Relaxed structures from a DFT study of S at the asymmetric 52.2° grain boundary (3 -4 0)/(2 -11 10) (Σ75) in bcc W

They can include metastable forms and reference structures, such as a clean host or a free molecule. Learned potentials proposed many of the starting structures, and made any amorphous part.

The guest in the perfect crystal (1 S and 144 W atoms), relaxed in r2SCAN:
145
Lattice="14.4354 0 0 -3.3045 14.0521 0 -6.0872 -6.6128 11.296" pbc="T T T"
S 1.393 1.756 0.002
W 2.829 3.567 0.003
W 5.568 7.026 0.002
W 8.351 10.539 0.002
W 11.09 13.997 0
W -0.402 3.178 0.322
W 2.433 6.647 0.312
W 5.22 10.16 0.311
W 8.002 13.678 0.312
W 10.957 2.753 0.628
W -0.692 6.271 0.629
W 2.09 9.777 0.628
W 4.876 13.295 0.628
W 7.83 2.376 0.943
W 10.612 5.89 0.941
W -1.04 9.403 0.943
W 1.758 12.902 0.949
W 4.719 1.996 1.289
W 7.484 5.509 1.254
W 10.267 9.021 1.254
W -1.383 12.518 1.289
W 4.364 5.145 1.577
W 7.135 8.643 1.564
W 9.907 12.142 1.578
W -1.572 1.236 1.919
W 1.221 4.762 1.919
W 4.002 8.264 1.878
W 6.787 11.78 1.878
W 1.627 1.574 2.097
W 9.748 0.863 2.195
W -1.924 4.385 2.207
W 0.871 7.881 2.194
W 3.66 11.396 2.194
W 6.626 0.48 2.515
W 9.396 3.993 2.51
W -2.257 7.507 2.51
W 0.53 11.007 2.515
W 6.277 3.619 2.831
W 9.052 7.125 2.815
W -2.605 10.629 2.831
W 3.548 0.051 2.889
W 5.921 6.753 3.129
W 8.697 10.258 3.13
W 0.315 -0.339 3.209
W 3.187 3.287 3.21
W 5.567 9.886 3.425
W 11.649 -0.654 3.451
W -0.047 2.898 3.534
W 2.783 6.378 3.451
W 8.527 -1.03 3.758
W -3.137 2.484 3.773
W -0.352 6.001 3.773
W 2.435 9.502 3.758
W 5.411 -1.425 4.09
W 8.18 2.102 4.081
W -3.478 5.616 4.078
W -0.694 9.124 4.08
W 2.268 -1.81 4.423
W 5.066 1.722 4.423
W 7.837 5.23 4.385
W -3.817 8.742 4.386
W -0.874 -2.187 4.72
W 4.714 4.867 4.72
W 7.489 8.364 4.681
W 1.927 1.335 4.821
W 10.441 -2.541 4.999
W 4.344 7.986 4.998
W -1.224 0.965 5.052
W 1.565 4.487 5.052
W 7.301 -2.922 5.314
W 10.091 0.594 5.331
W 1.212 7.609 5.331
W -1.58 4.112 5.358
W 6.964 0.213 5.65
W -4.693 3.719 5.65
W -1.91 7.233 5.65
W 0.868 10.74 5.65
W -5.024 6.84 5.942
W 3.835 -0.178 5.986
W 6.62 3.344 5.969
W -2.259 10.359 5.968
W 6.267 6.465 6.247
W -5.379 9.988 6.247
W 0.696 -0.559 6.301
W 3.488 2.967 6.301
W 5.905 9.617 6.479
W -2.425 -0.912 6.579
W 0.343 2.589 6.619
W 3.118 6.085 6.58
W 8.868 -1.29 6.877
W -2.786 2.21 6.914
W -0.005 5.722 6.914
W 2.766 9.23 6.876
W 5.726 -1.675 7.21
W 8.525 1.828 7.219
W -3.126 5.337 7.221
W -0.348 8.85 7.219
W 2.609 -2.07 7.541
W 5.397 1.45 7.542
W -6.251 4.952 7.526
W -3.467 8.468 7.526
W -0.513 -2.446 7.848
W 5.048 4.574 7.848
W -6.556 8.054 7.765
W 2.265 1.066 7.875
W -3.613 -2.761 8.09
W 4.645 7.665 8.089
W -0.865 0.695 8.169
W 1.91 4.199 8.17
W 7.589 -3.151 8.41
W -3.998 0.323 8.469
W -1.22 3.827 8.484
W 1.555 7.334 8.468
W 4.51 -3.58 8.784
W 7.302 -0.055 8.784
W -4.347 3.445 8.79
W -1.564 6.959 8.79
W 1.389 -3.963 9.105
W 4.172 -0.444 9.106
W 6.961 3.071 9.105
W -4.679 6.568 9.093
W -4.924 -4.674 9.202
W -1.727 -4.336 9.38
W 1.045 -0.828 9.421
W 3.83 2.688 9.421
W 6.611 6.19 9.38
W -2.075 -1.19 9.722
W 0.697 2.309 9.736
W 3.468 5.808 9.722
W 6.418 -5.095 10.01
W -5.221 -1.566 10.01
W -2.435 1.931 10.045
W 0.348 5.443 10.045
W 6.074 -1.95 10.35
W 3.307 -5.476 10.357
W -5.564 1.549 10.356
W -2.78 5.063 10.358
W 0.179 -5.853 10.671
W 2.956 -2.343 10.672
W 5.742 1.175 10.671
W -5.911 4.681 10.67
W -2.897 -6.278 10.978
W -0.17 -2.726 10.987
W 2.611 0.792 10.988
W 5.399 4.305 10.987

The guest in the perfect crystal (1 S and 143 W atoms), relaxed in r2SCAN:
144
Lattice="14.4354 0 0 -3.3045 14.0521 0 -6.0872 -6.6128 11.296" pbc="T T T"
W 2.775 3.513 0.002
W 5.564 7.027 0.003
W 8.349 10.546 0.002
W -0.378 3.166 0.319
W 2.433 6.65 0.316
W 5.215 10.161 0.317
W 8.013 13.676 0.314
W 10.959 2.752 0.629
W -0.697 6.271 0.629
W 2.083 9.783 0.63
W 4.876 13.297 0.629
W 7.824 2.378 0.943
W 10.606 5.892 0.944
W -1.044 9.403 0.947
W 1.745 12.914 0.946
W 4.699 2.002 1.261
W 7.477 5.512 1.259
W 10.258 9.014 1.258
W -1.403 12.544 1.251
W 1.556 1.614 1.565
W 4.346 5.132 1.571
W 7.131 8.65 1.57
W 9.916 12.151 1.577
W -1.563 1.246 1.893
W 1.218 4.756 1.888
W 3.999 8.268 1.885
W 6.778 11.781 1.885
W 9.734 0.861 2.197
W -1.917 4.386 2.201
W 0.868 7.89 2.199
W 3.65 11.401 2.2
W 6.607 0.484 2.513
W 9.394 3.994 2.508
W -2.263 7.511 2.513
W 0.517 11.024 2.511
W 3.469 0.103 2.826
W 6.261 3.618 2.827
W 9.041 7.134 2.829
W -2.612 10.65 2.823
W 3.126 3.236 3.138
W 5.912 6.751 3.141
W 8.703 10.278 3.131
W 0.325 -0.279 3.176
W 11.654 -0.651 3.447
W -0.004 2.855 3.448
W 2.782 6.37 3.452
W 5.57 9.886 3.456
W 8.52 -1.033 3.769
W -3.121 2.473 3.755
W -0.35 5.995 3.77
W 2.435 9.508 3.765
W 5.387 -1.409 4.081
W 8.179 2.103 4.082
W -3.481 5.611 4.083
W -0.701 9.131 4.081
W 2.261 -1.793 4.395
W 5.042 1.724 4.395
W 7.826 5.236 4.398
W -3.828 8.751 4.394
W -0.871 -2.171 4.721
W 1.914 1.347 4.71
W 4.694 4.857 4.708
W 7.477 8.371 4.71
W 10.437 -2.544 5.021
W -1.219 0.967 5.036
W 1.56 4.474 5.025
W 4.347 7.992 5.023
W 7.304 -2.925 5.334
W 10.09 0.585 5.332
W -1.566 4.097 5.333
W 1.214 7.612 5.334
W 6.956 0.209 5.65
W -4.698 3.72 5.65
W 4.171 -3.304 5.651
W -1.915 7.234 5.65
W 3.825 -0.169 5.963
W 6.604 3.344 5.966
W -5.047 6.855 5.965
W -2.264 10.368 5.965
W 0.697 -0.549 6.277
W 3.476 2.966 6.278
W 6.262 6.475 6.275
W -5.397 9.988 6.276
W -2.436 -0.928 6.593
W 0.345 2.586 6.593
W 3.127 6.097 6.579
W 5.913 9.615 6.59
W 8.867 -1.309 6.905
W -2.787 2.209 6.902
W 0.002 5.72 6.908
W 2.778 9.234 6.894
W 5.739 -1.688 7.219
W 8.52 1.829 7.219
W -3.132 5.34 7.219
W -0.346 8.85 7.221
W 2.607 -2.064 7.531
W 5.388 1.447 7.53
W -6.265 4.963 7.535
W -3.479 8.475 7.532
W -0.526 -2.444 7.848
W 2.257 1.074 7.845
W -6.617 8.094 7.849
W 5.041 4.588 7.853
W 4.666 7.717 8.129
W -3.658 -2.826 8.162
W -0.871 0.69 8.163
W 1.922 4.216 8.17
W 7.649 -3.207 8.477
W -4.002 0.31 8.473
W -1.215 3.825 8.473
W 1.569 7.338 8.478
W 4.532 -3.591 8.796
W 7.302 -0.065 8.787
W -4.349 3.447 8.79
W -1.567 6.959 8.787
W 1.395 -3.959 9.101
W 4.171 -0.451 9.099
W 6.958 3.067 9.098
W -4.693 6.577 9.098
W -1.735 -4.334 9.412
W 1.04 -0.825 9.415
W 3.824 2.677 9.413
W 6.598 6.206 9.421
W -4.878 -4.724 9.735
W -2.09 -1.204 9.73
W 0.696 2.313 9.731
W 3.479 5.816 9.722
W 6.436 -5.088 10.038
W -5.218 -1.581 10.04
W -2.436 1.931 10.042
W 0.342 5.444 10.045
W 3.3 -5.476 10.358
W 6.082 -1.95 10.356
W -5.566 1.55 10.357
W -2.785 5.064 10.358
W 0.173 -5.853 10.671
W 2.958 -2.344 10.671
W 5.737 1.176 10.67
W -5.922 4.686 10.671
W -2.905 -6.226 10.98
W -0.175 -2.718 10.985
W 2.605 0.792 10.983
W 5.369 4.272 10.985
S -5.614 -6.554 11.249
